Relaxed surfaces of TaW7 (Im-3m)

Miller indices refer to the conventional cell with roughly a = 6.4 Å. A slab's termination, or an adsorbate's site, needn't be the most stable one. Unless it was free, the lattice is the bulk crystal's, which may come from another functional.

A (110) slab with F added as an adsorbate (FTa4W28), relaxed in r2SCAN with the first 16 atoms held:
33
Lattice="3.6728 5.1941 0 -7.3456 5.1941 0 0 0 21.6473" pbc="T T F"
W -1.842 1.303 6.288
W 0.908 1.284 6.256
W -5.503 3.892 6.288
W -2.744 3.91 6.256
W 0.006 3.892 6.288
W 2.765 3.91 6.256
W -3.679 6.497 6.288
W -0.929 6.478 6.256
W 0 0 8.449
Ta -3.673 2.597 8.449
W -0.918 2.597 8.449
Ta 1.836 2.597 8.449
W -4.591 5.194 8.449
W -1.836 5.194 8.449
W 0.918 5.194 8.449
W -2.755 7.791 8.449
W -1.805 1.276 10.732
W 0.918 1.299 10.707
W -5.541 3.918 10.732
W -2.753 3.898 10.705
W -0.021 3.91 10.713
W 2.754 3.895 10.707
W -3.652 6.478 10.713
W -0.92 6.491 10.705
W -3.673 2.597 12.841
W 1.836 2.597 12.806
W -0.927 2.609 12.85
W -4.577 5.19 12.85
W 0.904 5.198 12.85
W -2.746 7.78 12.85
Ta -1.836 5.194 12.992
Ta 0 0 13.265
F 0 0 15.145

A (110) slab with F added as an adsorbate (FTa4W28), relaxed in r2SCAN with the first 16 atoms held:
33
Lattice="3.6728 5.1941 0 -7.3456 5.1941 0 0 0 21.6473" pbc="T T F"
W -1.842 1.303 6.288
W 0.908 1.284 6.256
W -5.503 3.892 6.288
W -2.744 3.91 6.256
W 0.006 3.892 6.288
W 2.765 3.91 6.256
W -3.679 6.497 6.288
W -0.929 6.478 6.256
W 0 0 8.449
Ta -3.673 2.597 8.449
W -0.918 2.597 8.449
Ta 1.836 2.597 8.449
W -4.591 5.194 8.449
W -1.836 5.194 8.449
W 0.918 5.194 8.449
W -2.755 7.791 8.449
W -5.523 3.912 10.721
W -2.756 3.898 10.698
W -0.017 3.915 10.725
W 2.753 3.905 10.726
W -6.416 6.49 10.712
W -3.652 6.481 10.706
W -0.917 6.485 10.707
W 1.849 6.476 10.732
W -3.663 2.603 12.845
W -0.917 2.639 12.825
W -5.515 7.71 12.816
W -4.595 5.184 12.865
W 0.916 5.236 12.939
W -2.744 7.778 12.85
Ta -1.816 5.2 12.978
Ta 3.661 5.192 13.067
F 2.285 5.028 14.61

A (110) slab with F added as an adsorbate (FTa4W28), relaxed in r2SCAN with the first 16 atoms held:
33
Lattice="3.6728 5.1941 0 -7.3456 5.1941 0 0 0 21.6473" pbc="T T F"
W -1.842 1.303 6.288
W 0.908 1.284 6.256
W -5.503 3.892 6.288
W -2.744 3.91 6.256
W 0.006 3.892 6.288
W 2.765 3.91 6.256
W -3.679 6.497 6.288
W -0.929 6.478 6.256
W 0 0 8.449
Ta -3.673 2.597 8.449
W -0.918 2.597 8.449
Ta 1.836 2.597 8.449
W -4.591 5.194 8.449
W -1.836 5.194 8.449
W 0.918 5.194 8.449
W -2.755 7.791 8.449
W -1.83 1.294 10.735
W 0.913 1.295 10.714
W -5.515 3.9 10.705
W -2.752 3.901 10.71
W -0.024 3.912 10.717
W 2.756 3.902 10.714
W -3.66 6.484 10.707
W -0.922 6.488 10.71
W -5.492 7.779 12.832
W -3.734 2.64 12.851
W -0.926 2.645 12.896
W -4.599 5.202 12.864
W 0.871 5.185 12.896
W -2.764 7.796 12.864
Ta -7.322 5.177 12.978
Ta -1.827 5.188 12.981
F -1.251 0.885 14.388
